Relaxed structures from a DFT study of Sn on Ti's site at the I2 stacking fault on (0001) in Ti (P63/mmc)

They can include metastable forms and reference structures, such as a clean host or a free molecule. Learned potentials proposed many of the starting structures, and made any amorphous part.

A guest at one site (SnTi119), relaxed in r2SCAN:
120
Lattice="8.8077 -5.0851 0 0 10.1703 0 -1.468 -0.8475 23.2781" pbc="T T T"
Ti 5.877 -3.394 2.266
Ti 1.471 -0.85 2.271
Ti 7.33 -0.851 2.273
Ti 4.405 -0.838 2.274
Ti -0.001 1.699 2.271
Ti 2.93 1.691 2.265
Ti 5.879 1.688 2.273
Ti 1.477 4.234 2.274
Ti 4.402 4.247 2.273
Ti 7.335 4.235 2.272
Ti -0.001 6.786 2.266
Ti 2.928 6.774 2.273
Ti 4.388 -2.535 4.574
Ti 7.333 -2.542 4.59
Ti -0.001 0 4.603
Ti 2.939 0.005 4.591
Ti 5.872 0 4.602
Ti 1.474 2.543 4.591
Ti 7.341 2.537 4.59
Ti 4.417 2.55 4.573
Ti -0.001 5.068 4.574
Ti 2.936 5.086 4.602
Ti 5.868 5.089 4.59
Ti 1.465 7.621 4.59
Ti 5.816 -3.359 6.883
Ti 4.389 -0.851 6.92
Ti 7.349 -0.859 6.92
Ti 1.459 -0.843 6.88
Ti -0.001 1.685 6.88
Ti 2.99 1.726 6.882
Ti 5.875 1.709 6.919
Ti 1.458 4.227 6.92
Ti 4.418 4.234 6.919
Ti 7.347 4.242 6.881
Ti -0.001 6.717 6.883
Ti 2.93 6.794 6.92
Ti 4.398 -2.54 9.275
Ti 7.314 -2.523 9.251
Sn 0 0 9.294
Ti 2.964 0.01 9.251
Ti 5.872 0 9.255
Ti 4.408 2.545 9.275
Ti 7.334 2.513 9.251
Ti 1.491 2.562 9.251
Ti 0 5.079 9.275
Ti 2.936 5.085 9.255
Ti 5.843 5.096 9.251
Ti 1.473 7.596 9.251
Ti 5.898 -1.701 11.609
Ti 4.386 0.83 11.608
Ti 7.335 0.874 11.609
Ti 2.912 3.383 11.608
Ti 4.424 5.916 11.609
Ti 1.476 5.958 11.609
Ti 7.316 -4.222 11.667
Ti 2.988 -1.724 11.664
Ti 1.496 0.863 11.665
Ti 0.001 3.449 11.664
Ti 5.821 3.361 11.665
Ti 0.001 8.447 11.667
Ti 5.871 -3.388 13.948
Ti 1.469 -0.846 13.943
Ti 0.002 1.695 13.943
Ti 2.939 1.697 13.949
Ti 7.34 4.237 13.944
Ti 0.002 6.778 13.948
Ti 4.411 -0.845 13.965
Ti 7.336 -0.843 13.966
Ti 5.872 1.689 13.965
Ti 1.473 4.242 13.965
Ti 4.398 4.241 13.965
Ti 2.938 6.774 13.966
Ti 7.341 -4.237 16.288
Ti 2.933 -1.692 16.296
Ti 5.869 -1.695 16.287
Ti 1.468 0.847 16.287
Ti 4.407 0.848 16.287
Ti 7.342 0.848 16.287
Ti 0.002 3.386 16.296
Ti 2.938 3.392 16.287
Ti 5.873 3.391 16.296
Ti 1.466 5.93 16.287
Ti 4.405 5.934 16.287
Ti 0.002 8.476 16.288
Ti 5.873 -3.39 18.596
Ti 1.467 -0.846 18.601
Ti 4.403 -0.848 18.6
Ti 7.34 -0.849 18.596
Ti 0.001 1.694 18.601
Ti 2.935 1.695 18.593
Ti 5.872 1.695 18.599
Ti 1.467 4.237 18.6
Ti 4.404 4.238 18.599
Ti 7.34 4.238 18.597
Ti 0.001 6.781 18.596
Ti 2.935 6.781 18.596
Ti 7.339 -4.241 20.917
Ti 2.936 -1.699 20.92
Ti 5.874 -1.693 20.918
Ti 1.472 0.85 20.917
Ti 4.401 0.849 20.917
Ti 7.34 0.844 20.915
Ti -0.003 3.393 20.92
Ti 2.935 3.387 20.917
Ti 5.874 3.391 20.921
Ti 1.471 5.934 20.918
Ti 4.401 5.935 20.915
Ti -0.003 8.476 20.917
Ti 5.871 -3.39 23.229
Ti 1.468 -0.848 23.231
Ti 4.404 -0.848 23.232
Ti 7.339 -0.848 23.236
Ti 0 1.695 23.231
Ti 2.937 1.696 23.235
Ti 5.872 1.695 23.23
Ti 1.468 4.238 23.232
Ti 4.403 4.238 23.23
Ti 7.34 4.238 23.236
Ti -0.001 6.78 23.229
Ti 2.935 6.78 23.236

A guest at one site (SnTi119), relaxed in r2SCAN:
120
Lattice="8.8077 -5.0851 0 0 10.1703 0 -1.468 -0.8475 23.2781" pbc="T T T"
Ti 5.872 -3.39 2.275
Ti 7.353 -0.855 2.268
Ti 1.466 -0.844 2.269
Ti 4.405 -0.844 2.269
Ti 0.002 1.692 2.269
Ti 2.935 1.695 2.296
Ti 5.871 1.691 2.269
Ti 1.472 4.237 2.269
Ti 4.4 4.239 2.269
Ti 7.326 4.229 2.268
Ti 0 6.781 2.275
Ti 2.936 6.796 2.268
Ti 7.352 -2.556 4.581
Ti 4.408 -2.526 4.58
Ti -0.049 -0.028 4.565
Ti 2.935 -0.003 4.563
Ti 5.918 -0.028 4.565
Ti 1.465 2.543 4.563
Ti 4.406 2.544 4.563
Ti 7.327 2.529 4.58
Ti 0.016 5.081 4.58
Ti 2.935 5.139 4.565
Ti 5.854 5.081 4.58
Ti 1.463 7.644 4.581
Ti 5.871 -3.39 6.922
Ti 1.417 -0.852 6.916
Ti 4.453 -0.853 6.916
Ti 7.385 -0.875 6.931
Ti -0.029 1.653 6.916
Ti 5.899 1.653 6.915
Ti 7.293 4.21 6.931
Ti 1.488 4.283 6.916
Ti 4.381 4.282 6.915
Ti -0.001 6.78 6.922
Ti 2.935 6.833 6.931
Sn 2.935 1.694 6.951
Ti 7.353 -2.566 9.279
Ti 4.415 -2.519 9.279
Ti -0.06 -0.035 9.294
Ti 2.935 -0.027 9.303
Ti 5.929 -0.034 9.294
Ti 7.324 2.519 9.278
Ti 1.444 2.555 9.303
Ti 4.427 2.556 9.302
Ti 0.026 5.083 9.279
Ti 5.844 5.083 9.278
Ti 2.935 5.152 9.294
Ti 1.455 7.651 9.279
Ti 7.338 -4.234 11.632
Ti 2.936 -1.692 11.608
Ti 5.872 -1.697 11.633
Ti 1.467 0.847 11.601
Ti 4.404 0.848 11.6
Ti 7.342 0.85 11.632
Ti 0.003 3.389 11.608
Ti 2.936 3.39 11.6
Ti 5.871 3.39 11.607
Ti 1.466 5.933 11.633
Ti 4.408 5.933 11.632
Ti 0.002 8.472 11.632
Ti 2.937 1.695 13.945
Ti 5.873 -3.39 13.968
Ti 1.47 -0.846 13.957
Ti 4.404 -0.846 13.957
Ti 7.344 -0.849 13.963
Ti 0.002 1.696 13.957
Ti 5.871 1.696 13.956
Ti 1.469 4.237 13.957
Ti 4.404 4.236 13.956
Ti 7.337 4.236 13.962
Ti 0.001 6.781 13.968
Ti 2.937 6.784 13.963
Ti 7.342 -4.238 16.285
Ti 2.936 -1.694 16.282
Ti 5.872 -1.693 16.286
Ti 1.47 0.849 16.28
Ti 4.404 0.849 16.28
Ti 7.339 0.848 16.286
Ti 0.001 3.39 16.282
Ti 2.937 3.389 16.28
Ti 5.873 3.391 16.283
Ti 1.469 5.932 16.286
Ti 4.404 5.932 16.286
Ti 0.001 8.477 16.285
Ti 5.872 -3.391 18.596
Ti 1.469 -0.847 18.594
Ti 4.403 -0.846 18.593
Ti 7.341 -0.848 18.596
Ti 0.001 1.695 18.594
Ti 2.937 1.696 18.593
Ti 5.871 1.694 18.594
Ti 1.469 4.236 18.593
Ti 4.403 4.237 18.594
Ti 7.34 4.238 18.595
Ti 0 6.781 18.596
Ti 2.937 6.781 18.596
Ti 7.341 -4.237 20.915
Ti 2.935 -1.694 20.914
Ti 5.871 -1.695 20.913
Ti 1.468 0.848 20.912
Ti 4.404 0.848 20.914
Ti 7.34 0.848 20.915
Ti 0 3.389 20.914
Ti 2.937 3.389 20.914
Ti 5.873 3.391 20.913
Ti 1.468 5.932 20.913
Ti 4.404 5.932 20.915
Ti 0.001 8.476 20.915
Ti 5.871 -3.391 23.226
Ti 1.468 -0.844 23.229
Ti 4.405 -0.848 23.224
Ti 7.34 -0.846 23.226
Ti 0.003 1.694 23.229
Ti 2.933 1.694 23.229
Ti 5.873 1.694 23.226
Ti 1.468 4.239 23.224
Ti 4.404 4.239 23.226
Ti 7.339 4.237 23.225
Ti -0.001 6.78 23.226
Ti 2.937 6.78 23.226

A guest at one site (SnTi119), relaxed in r2SCAN:
120
Lattice="8.8077 -5.0851 0 0 10.1703 0 -1.468 -0.8475 23.2781" pbc="T T T"
Ti 1.474 -0.851 2.235
Ti 0 1.702 2.235
Ti 7.333 4.234 2.235
Ti 5.828 -3.365 2.25
Ti 7.335 -0.869 2.269
Ti 4.387 -0.832 2.27
Ti 2.979 1.72 2.25
Ti 5.893 1.702 2.27
Ti 1.473 4.216 2.27
Ti 4.42 4.253 2.27
Ti 0 6.73 2.25
Ti 2.914 6.787 2.269
Ti 4.37 -2.524 4.593
Ti 7.302 -2.548 4.593
Sn 0 0 4.601
Ti 2.949 0.035 4.593
Ti 5.871 0 4.592
Ti 1.505 2.537 4.593
Ti 7.363 2.513 4.593
Ti 4.437 2.562 4.593
Ti -0.001 5.046 4.593
Ti 2.935 5.085 4.592
Ti 5.857 5.12 4.593
Ti 1.444 7.597 4.593
Ti 7.336 -0.87 6.937
Ti 4.385 -0.835 6.936
Ti 5.892 1.703 6.937
Ti 1.469 4.215 6.936
Ti 4.421 4.251 6.937
Ti 2.914 6.788 6.937
Ti 5.826 -3.365 6.957
Ti 1.474 -0.852 6.965
Ti -0.001 1.703 6.965
Ti 2.98 1.721 6.957
Ti 7.331 4.233 6.965
Ti -0.001 6.728 6.957
Ti 4.391 -2.537 9.274
Ti 7.339 -2.547 9.278
Ti -0.001 0 9.255
Ti 2.932 0.001 9.277
Ti 5.87 -0.001 9.26
Ti 1.467 2.539 9.277
Ti 4.414 2.548 9.274
Ti 7.342 2.544 9.278
Ti -0.001 5.072 9.274
Ti 2.934 5.084 9.26
Ti 5.874 5.086 9.278
Ti 1.464 7.629 9.278
Ti 7.34 -4.238 11.625
Ti 2.934 -1.692 11.627
Ti 5.868 -1.691 11.616
Ti 1.469 0.848 11.625
Ti 7.34 0.841 11.616
Ti 4.411 0.851 11.617
Ti 0.002 3.387 11.627
Ti 2.943 3.394 11.617
Ti 5.875 3.392 11.629
Ti 1.47 5.927 11.616
Ti 4.398 5.936 11.616
Ti 0 8.475 11.625
Ti 5.871 -3.389 13.951
Ti 1.469 -0.846 13.957
Ti 4.406 -0.846 13.953
Ti 7.339 -0.847 13.953
Ti 0.001 1.695 13.957
Ti 2.938 1.696 13.951
Ti 5.873 1.694 13.953
Ti 1.47 4.238 13.953
Ti 4.404 4.239 13.953
Ti 7.342 4.239 13.957
Ti 0.001 6.779 13.951
Ti 2.936 6.78 13.953
Ti 7.34 -4.236 16.282
Ti 2.938 -1.695 16.282
Ti 5.873 -1.695 16.279
Ti 1.469 0.848 16.282
Ti 4.404 0.848 16.279
Ti 7.34 0.849 16.279
Ti 0.001 3.391 16.282
Ti 2.936 3.391 16.279
Ti 5.872 3.39 16.283
Ti 1.468 5.934 16.279
Ti 4.406 5.932 16.279
Ti 0.001 8.475 16.282
Ti 5.872 -3.39 18.59
Ti 1.469 -0.847 18.592
Ti 4.404 -0.847 18.59
Ti 7.34 -0.847 18.589
Ti 0.001 1.696 18.592
Ti 2.936 1.695 18.589
Ti 5.871 1.695 18.591
Ti 1.469 4.238 18.59
Ti 4.403 4.237 18.591
Ti 7.34 4.237 18.59
Ti 0 6.78 18.59
Ti 2.936 6.78 18.589
Ti 7.34 -4.239 20.909
Ti 2.939 -1.695 20.909
Ti 5.871 -1.693 20.909
Ti 1.47 0.849 20.907
Ti 4.403 0.845 20.909
Ti 7.34 0.846 20.906
Ti 0.001 3.392 20.909
Ti 2.934 3.39 20.909
Ti 5.873 3.391 20.91
Ti 1.469 5.931 20.909
Ti 4.402 5.933 20.906
Ti -0.001 8.476 20.909
Ti 5.868 -3.392 23.222
Ti 7.34 -0.865 23.225
Ti 1.468 -0.843 23.223
Ti 4.404 -0.848 23.231
Ti 0.004 1.693 23.223
Ti 2.951 1.704 23.226
Ti 5.875 1.692 23.223
Ti 1.468 4.237 23.231
Ti 4.403 4.242 23.223
Ti 7.34 4.238 23.248
Ti -0.004 6.778 23.222
Ti 2.921 6.789 23.225

A guest at one site (SnTi119), relaxed in r2SCAN:
120
Lattice="8.8077 -5.0851 0 0 10.1703 0 -1.468 -0.8475 23.2781" pbc="T T T"
Ti 5.871 -3.39 2.28
Ti 7.37 -0.866 2.279
Ti 1.432 -0.842 2.28
Ti 4.439 -0.842 2.28
Ti -0.013 1.661 2.28
Sn 2.935 1.695 2.277
Ti 5.884 1.661 2.279
Ti 7.308 4.219 2.278
Ti 1.49 4.265 2.28
Ti 4.38 4.265 2.279
Ti 0 6.78 2.28
Ti 2.936 6.816 2.279
Ti 7.355 -2.556 4.604
Ti 4.406 -2.523 4.604
Ti -0.045 -0.026 4.625
Ti 2.935 -0.008 4.637
Ti 5.914 -0.026 4.625
Ti 1.461 2.546 4.637
Ti 4.41 2.546 4.637
Ti 7.323 2.529 4.604
Ti 0.018 5.077 4.604
Ti 2.935 5.135 4.625
Ti 5.852 5.077 4.604
Ti 1.464 7.647 4.604
Ti 5.871 -3.391 6.928
Ti 7.352 -0.856 6.937
Ti 1.463 -0.846 6.936
Ti 4.406 -0.846 6.937
Ti -0.001 1.69 6.936
Ti 2.935 1.694 6.91
Ti 5.872 1.69 6.936
Ti 1.471 4.239 6.937
Ti 4.399 4.24 6.936
Ti 7.325 4.229 6.936
Ti -0.001 6.78 6.928
Ti 2.935 6.795 6.937
Ti 4.406 -2.548 9.272
Ti 7.334 -2.542 9.271
Ti -0.001 -0.001 9.277
Ti 2.935 0.001 9.272
Ti 5.872 -0.001 9.277
Ti 1.468 2.542 9.272
Ti 4.403 2.542 9.272
Ti 7.345 2.542 9.272
Ti -0.004 5.09 9.272
Ti 2.935 5.086 9.277
Ti 5.874 5.09 9.272
Ti 1.465 7.622 9.271
Ti 7.341 -4.237 11.616
Ti 2.937 -1.694 11.614
Ti 5.873 -1.695 11.617
Ti 1.469 0.848 11.616
Ti 4.404 0.849 11.616
Ti 7.34 0.848 11.616
Ti 0.001 3.39 11.614
Ti 2.937 3.39 11.616
Ti 5.873 3.391 11.615
Ti 1.469 5.933 11.617
Ti 4.405 5.933 11.616
Ti 0.001 8.476 11.616
Ti 4.404 -0.847 13.948
Ti 7.341 -0.847 13.95
Ti 5.873 1.696 13.949
Ti 1.468 4.237 13.948
Ti 4.405 4.238 13.949
Ti 7.342 4.239 13.949
Ti 2.938 6.781 13.95
Ti 5.873 -3.39 13.951
Ti 1.47 -0.848 13.95
Ti 0 1.697 13.95
Ti 2.938 1.696 13.952
Ti 0.001 6.781 13.951
Ti 7.341 -4.237 16.278
Ti 2.936 -1.695 16.277
Ti 5.873 -1.694 16.276
Ti 1.468 0.848 16.275
Ti 4.405 0.848 16.277
Ti 7.341 0.848 16.277
Ti 0 3.39 16.277
Ti 2.937 3.391 16.277
Ti 5.873 3.391 16.275
Ti 1.469 5.933 16.276
Ti 4.405 5.933 16.277
Ti 0.001 8.476 16.278
Ti 5.87 -3.39 18.586
Ti 1.468 -0.846 18.586
Ti 4.406 -0.848 18.583
Ti 7.339 -0.845 18.586
Ti 0.002 1.694 18.586
Ti 2.935 1.694 18.586
Ti 5.875 1.696 18.586
Ti 1.468 4.24 18.583
Ti 4.406 4.24 18.586
Ti 7.338 4.237 18.583
Ti -0.001 6.778 18.586
Ti 2.937 6.778 18.586
Ti 7.339 -4.242 20.906
Ti 2.94 -1.693 20.905
Ti 5.887 -1.704 20.909
Ti 1.468 0.847 20.93
Ti 4.405 0.843 20.905
Ti 7.34 0.848 20.916
Ti 0.004 3.393 20.905
Ti 2.932 3.393 20.905
Ti 5.856 3.381 20.909
Ti 4.404 5.933 20.916
Ti 1.468 5.95 20.909
Ti -0.004 8.477 20.906
Ti 2.941 -3.367 23.225
Ti 5.889 -3.406 23.226
Ti 1.467 -0.856 23.191
Ti 4.446 -0.872 23.204
Ti -0.008 1.698 23.191
Ti 2.943 1.699 23.191
Ti 5.854 1.678 23.226
Ti -1.446 4.231 23.225
Ti 4.381 4.231 23.226
Ti 7.297 4.213 23.204
Ti 1.468 4.286 23.204
Ti -0.006 6.803 23.226

A guest at one site (SnTi119), relaxed in r2SCAN:
120
Lattice="8.8077 -5.0851 0 0 10.1703 0 -1.468 -0.8475 23.2781" pbc="T T T"
Ti 5.829 -3.365 2.31
Ti 1.475 -0.852 2.323
Ti 7.335 -0.869 2.289
Ti 4.387 -0.833 2.288
Ti 0 1.704 2.323
Ti 2.979 1.72 2.31
Ti 5.893 1.702 2.288
Ti 1.472 4.216 2.288
Ti 7.332 4.233 2.324
Ti 4.421 4.253 2.288
Ti 0 6.73 2.31
Ti 2.915 6.787 2.289
Ti 4.387 -2.534 4.604
Ti 7.334 -2.544 4.606
Ti 0 0 4.581
Ti 2.937 0.005 4.605
Ti 5.87 0 4.596
Ti 1.473 2.541 4.605
Ti 7.343 2.537 4.605
Ti 4.42 2.552 4.604
Ti -0.001 5.066 4.604
Ti 2.935 5.084 4.596
Ti 5.869 5.09 4.605
Ti 1.463 7.624 4.606
Ti 5.869 -3.39 6.937
Ti 1.467 -0.848 6.933
Ti 4.406 -0.848 6.935
Ti 7.337 -0.845 6.935
Ti -0.001 1.694 6.933
Ti 2.936 1.695 6.936
Ti 5.869 1.691 6.935
Ti 1.469 4.24 6.935
Ti 4.399 4.237 6.935
Ti 7.339 4.237 6.933
Ti -0.001 6.778 6.937
Ti 2.937 6.776 6.935
Ti 4.405 -2.544 9.268
Ti 7.34 -2.543 9.266
Ti -0.001 -0.001 9.266
Ti 2.935 -0.001 9.265
Ti 5.871 -0.001 9.268
Ti 1.467 2.542 9.265
Ti 4.4 2.54 9.268
Ti 7.338 2.542 9.266
Ti -0.001 5.087 9.268
Ti 2.935 5.085 9.268
Ti 5.87 5.084 9.266
Ti 1.467 7.628 9.266
Ti 7.341 -4.238 11.611
Ti 2.937 -1.695 11.612
Ti 5.873 -1.694 11.613
Ti 1.468 0.848 11.61
Ti 4.404 0.848 11.612
Ti 7.34 0.849 11.612
Ti 0 3.391 11.612
Ti 2.936 3.39 11.612
Ti 5.873 3.391 11.613
Ti 1.469 5.933 11.613
Ti 4.405 5.933 11.612
Ti 0 8.476 11.611
Ti 5.873 -3.39 13.946
Ti 1.469 -0.847 13.946
Ti 4.405 -0.847 13.946
Ti 7.341 -0.847 13.945
Ti 0.001 1.695 13.946
Ti 2.937 1.695 13.945
Ti 5.872 1.695 13.946
Ti 1.469 4.238 13.946
Ti 4.404 4.237 13.946
Ti 7.34 4.238 13.943
Ti 0.001 6.782 13.946
Ti 2.937 6.781 13.945
Ti 7.341 -4.239 16.273
Ti 2.939 -1.694 16.272
Ti 5.871 -1.693 16.272
Ti 1.47 0.849 16.269
Ti 4.404 0.846 16.272
Ti 7.34 0.847 16.269
Ti 0.002 3.392 16.272
Ti 2.934 3.391 16.272
Ti 5.874 3.391 16.273
Ti 1.469 5.931 16.272
Ti 4.403 5.934 16.269
Ti -0.001 8.477 16.273
Ti 5.869 -3.392 18.582
Ti 7.34 -0.864 18.584
Ti 1.468 -0.843 18.583
Ti 4.404 -0.848 18.593
Ti 0.004 1.693 18.583
Ti 2.951 1.704 18.585
Ti 5.876 1.693 18.583
Ti 1.468 4.238 18.593
Ti 4.404 4.242 18.583
Ti 7.341 4.238 18.607
Ti -0.004 6.779 18.582
Ti 2.922 6.788 18.584
Ti 7.34 -4.231 20.876
Ti 2.919 -1.681 20.908
Ti 5.868 -1.717 20.908
Ti 7.34 0.798 20.888
Ti 1.511 0.873 20.887
Ti 4.426 0.855 20.908
Ti 0.004 3.368 20.908
Ti 2.954 3.405 20.908
Ti 5.866 3.387 20.876
Ti 1.447 5.94 20.908
Ti 4.361 5.957 20.888
Ti 0.006 8.472 20.876
Ti 5.837 -3.396 23.234
Ti 7.339 -0.883 23.234
Ti 1.48 -0.813 23.234
Ti 4.404 -0.848 23.234
Ti 0.035 1.688 23.234
Ti 2.967 1.713 23.234
Ti 5.896 1.668 23.234
Ti 1.468 4.238 23.234
Sn 7.34 4.238 23.239
Ti 4.393 4.272 23.234
Ti -0.023 6.753 23.234
Ti 2.905 6.798 23.234
